Relaxed structures: P42/nmc HfO2(001) on F-43m GaP(100)

5 cells of HfO2(001) on 4 of GaP(100), with [120] along [01-1]; the film is strained by −3.6% and −3.6% in the plane and +2.1% along its normal. The learned potential PET-MAD placed the film on the substrate, for up to three pairs of terminations. DFT then relaxed up to 6 Å on each side of the interface, with the rest of the substrate held and the rest of the film rigid, and the same atoms of each slab alone.

The interface (28 Ga, 35 Hf, 70 O and 28 P atoms), relaxed in r2SCAN+rVV10:
161
Lattice="0 7.6854 0 -7.6854 0 0 0 0 50.4" pbc="T T F"
Ga -5.764 1.923 6.686
Ga -1.921 5.766 6.686
P -1.918 0.254 6.817
P -1.916 3.591 6.817
P -5.761 4.096 6.817
P -5.759 7.434 6.817
Ga -7.683 3.841 8.264
Ga -3.838 3.842 8.264
Ga -7.681 7.685 8.264
Ga -3.84 7.684 8.264
P -7.679 1.92 9.649
P -3.845 1.92 9.647
P -3.836 5.762 9.649
P -0.002 5.763 9.647
Ga -5.759 1.921 11.003
Ga -1.92 1.922 10.996
Ga -5.763 5.765 10.996
Ga -1.917 5.763 11.003
P -5.764 0 12.357
P -1.921 0 12.357
P -5.764 3.843 12.357
P -1.921 3.843 12.357
Ga -3.843 0 13.715
Ga 0 0 13.715
Ga -3.843 3.843 13.715
Ga 0 3.843 13.715
P -3.843 1.921 15.074
P 0 1.921 15.074
P -3.843 5.764 15.074
P 0 5.764 15.074
Ga -5.764 1.921 16.433
Ga -1.921 1.921 16.433
Ga -5.764 5.764 16.433
Ga -1.921 5.764 16.433
P -5.764 0 17.791
P -1.921 0 17.791
P -5.764 3.843 17.791
P -1.921 3.843 17.791
Ga -0.026 3.841 19.147
Ga -3.819 7.684 19.143
Ga -3.827 3.855 19.167
Ga -0.012 7.673 19.172
P -3.779 1.911 20.503
P -0.053 1.932 20.515
P -0.046 5.734 20.535
P -3.792 5.79 20.529
Ga -5.751 1.906 21.757
Ga -5.757 5.76 21.811
Ga -1.924 1.908 21.999
Ga -1.923 5.79 22.009
P -6.241 0.013 23.123
P -5.286 3.808 23.149
P -1.925 3.856 23.431
P -1.927 0.009 23.473
Ga -7.379 3.676 23.846
Ga -4.167 0.121 23.876
O -3.571 5.462 25.596
O -1.946 1.938 25.708
O -6.948 3.272 25.743
O -0.167 6.324 25.663
O -4.709 0.594 25.767
Hf -2.791 3.646 26.12
Hf -1.172 0.27 26.306
Hf -5.825 1.936 26.778
Hf -7.398 4.933 26.885
Hf -4.22 6.647 26.933
O -4.322 3.111 27.338
O -1.507 4.325 27.472
O -7.436 0.986 27.563
O -2.531 7.42 27.675
O -5.806 5.777 27.768
O -5.033 0.557 28.395
O -6.619 3.358 28.374
O -2.056 2.08 28.51
O -3.62 5.331 28.544
O -0.334 6.283 28.476
Hf -0.411 2.471 29.435
Hf -4.961 4.105 29.357
Hf -1.894 5.585 29.449
Hf -6.483 7.125 29.419
Hf -3.338 1 29.462
O -7.294 0.966 30.447
O -4.205 2.557 30.392
O -1.111 4.051 30.46
O -5.734 5.592 30.473
O -2.608 7.145 30.507
O -4.951 0.211 31.018
O -6.495 3.275 31.031
O -3.414 4.818 31.041
O -0.322 6.363 31.046
O -1.895 1.744 31.053
Hf -1.105 0.211 32.083
Hf -5.716 1.748 32.083
Hf -2.642 3.285 32.083
Hf -7.253 4.822 32.083
Hf -4.179 6.359 32.083
O -7.252 0.977 33.152
O -4.178 2.514 33.152
O -1.103 4.051 33.152
O -5.715 5.588 33.152
O -2.64 7.125 33.152
O -4.947 0.207 33.644
O -1.873 1.745 33.644
O -6.484 3.282 33.644
O -3.41 4.819 33.644
O -0.336 6.356 33.644
Hf -3.411 0.978 34.713
Hf -0.337 2.515 34.713
Hf -4.948 4.052 34.713
Hf -1.874 5.589 34.713
Hf -6.485 7.126 34.713
O -7.252 0.979 35.782
O -4.178 2.516 35.782
O -1.104 4.053 35.782
O -5.715 5.59 35.782
O -2.641 7.127 35.782
O -4.948 0.21 36.274
O -1.874 1.747 36.274
O -6.485 3.284 36.274
O -3.411 4.821 36.274
O -0.337 6.358 36.274
Hf -1.105 0.211 37.342
Hf -5.716 1.748 37.342
Hf -2.642 3.285 37.342
Hf -7.253 4.822 37.342
Hf -4.179 6.359 37.342
O -7.25 0.973 38.392
O -4.175 2.51 38.392
O -1.101 4.047 38.392
O -5.713 5.584 38.392
O -2.638 7.121 38.392
O -4.944 0.205 38.961
O -1.87 1.742 38.961
O -6.481 3.279 38.961
O -3.407 4.816 38.961
O -0.333 6.353 38.961
Hf -3.41 0.977 40
Hf -0.336 2.514 40
Hf -4.947 4.051 40
Hf -1.873 5.588 40
Hf -6.484 7.125 40
O -7.234 0.986 41.02
O -4.159 2.523 41.02
O -1.085 4.06 41.02
O -5.696 5.597 41.02
O -2.622 7.134 41.02
O -4.927 0.218 41.702
O -1.852 1.755 41.702
O -6.464 3.292 41.702
O -3.389 4.829 41.702
O -0.315 6.366 41.702
Hf -1.088 0.216 42.694
Hf -5.699 1.753 42.694
Hf -2.625 3.29 42.694
Hf -7.236 4.828 42.694
Hf -4.162 6.365 42.694
O -7.237 0.99 43.693
O -4.163 2.527 43.693
O -1.089 4.064 43.693
O -5.7 5.601 43.693
O -2.626 7.138 43.693

The strained slab of P42/nmc HfO2(001) alone (35 Hf and 70 O atoms), relaxed in r2SCAN+rVV10:
105
Lattice="0 7.6854 0 -7.6854 0 0 0 0 32" pbc="T T F"
O -4.962 0.258 7.028
O -1.887 1.796 7.028
O -6.499 3.333 7.028
O -3.425 4.87 7.028
O -0.35 6.407 7.028
Hf -1.119 0.259 8.02
Hf -5.73 1.796 8.02
Hf -2.656 3.333 8.02
Hf -7.267 4.87 8.02
Hf -4.193 6.408 8.02
O -7.265 1.024 9.011
O -4.191 2.561 9.011
O -1.117 4.098 9.011
O -5.728 5.635 9.011
O -2.654 7.173 9.011
O -4.958 0.256 9.696
O -1.884 1.793 9.696
O -6.495 3.33 9.696
O -3.421 4.867 9.696
O -0.347 6.404 9.696
Hf -3.423 1.028 10.713
Hf -0.349 2.565 10.713
Hf -4.96 4.103 10.713
Hf -1.886 5.64 10.713
Hf -6.498 7.177 10.713
O -7.265 1.029 11.753
O -4.191 2.566 11.753
O -1.117 4.103 11.753
O -5.728 5.64 11.753
O -2.654 7.177 11.753
O -4.96 0.261 12.321
O -1.885 1.798 12.321
O -6.497 3.335 12.321
O -3.423 4.872 12.321
O -0.348 6.409 12.321
Hf -1.119 0.26 13.37
Hf -5.73 1.798 13.37
Hf -2.656 3.335 13.37
Hf -7.267 4.872 13.37
Hf -4.193 6.409 13.37
O -7.266 1.027 14.439
O -4.192 2.564 14.439
O -1.117 4.101 14.439
O -5.729 5.638 14.439
O -2.655 7.175 14.439
O -4.961 0.257 14.931
O -1.887 1.794 14.931
O -6.498 3.331 14.931
O -3.424 4.869 14.931
O -0.35 6.406 14.931
Hf -3.425 1.027 16
Hf -0.351 2.564 16
Hf -4.962 4.102 16
Hf -1.888 5.639 16
Hf -6.499 7.176 16
O -7.266 1.028 17.069
O -4.192 2.566 17.069
O -1.118 4.103 17.069
O -5.729 5.64 17.069
O -2.655 7.177 17.069
O -4.962 0.259 17.562
O -1.888 1.796 17.562
O -6.499 3.333 17.562
O -3.425 4.87 17.562
O -0.351 6.408 17.562
Hf -1.119 0.26 18.63
Hf -5.73 1.798 18.63
Hf -2.656 3.335 18.63
Hf -7.267 4.872 18.63
Hf -4.193 6.409 18.63
O -7.264 1.022 19.68
O -4.189 2.559 19.68
O -1.115 4.096 19.68
O -5.726 5.634 19.68
O -2.652 7.171 19.68
O -4.958 0.255 20.248
O -1.884 1.792 20.248
O -6.495 3.329 20.248
O -3.421 4.866 20.248
O -0.346 6.403 20.248
Hf -3.424 1.026 21.288
Hf -0.35 2.563 21.288
Hf -4.961 4.101 21.288
Hf -1.887 5.638 21.288
Hf -6.498 7.175 21.288
O -7.247 1.036 22.307
O -4.173 2.573 22.307
O -1.099 4.11 22.307
O -5.71 5.647 22.307
O -2.636 7.184 22.307
O -4.941 0.267 22.989
O -1.866 1.804 22.989
O -6.478 3.341 22.989
O -3.404 4.878 22.989
O -0.329 6.416 22.989
Hf -1.102 0.266 23.981
Hf -5.713 1.803 23.981
Hf -2.639 3.34 23.981
Hf -7.25 4.877 23.981
Hf -4.176 6.414 23.981
O -7.252 1.04 24.98
O -4.177 2.577 24.98
O -1.103 4.114 24.98
O -5.715 5.651 24.98
O -2.64 7.188 24.98
